Relaxed crystal structures

Zr3Sb (I-4), relaxed in revTPSS:
{"group": "I-4", "cell": {"a": 11.335, "c": 5.675}, "sites": [["Zr", "8g", 0.0234, 0.1421, 0.2261], ["Zr", "8g", 0.0805, 0.6057, 0.0375], ["Zr", "8g", 0.1865, 0.7162, 0.4854], ["Sb", "8g", 0.0335, 0.211, 0.7229]]}
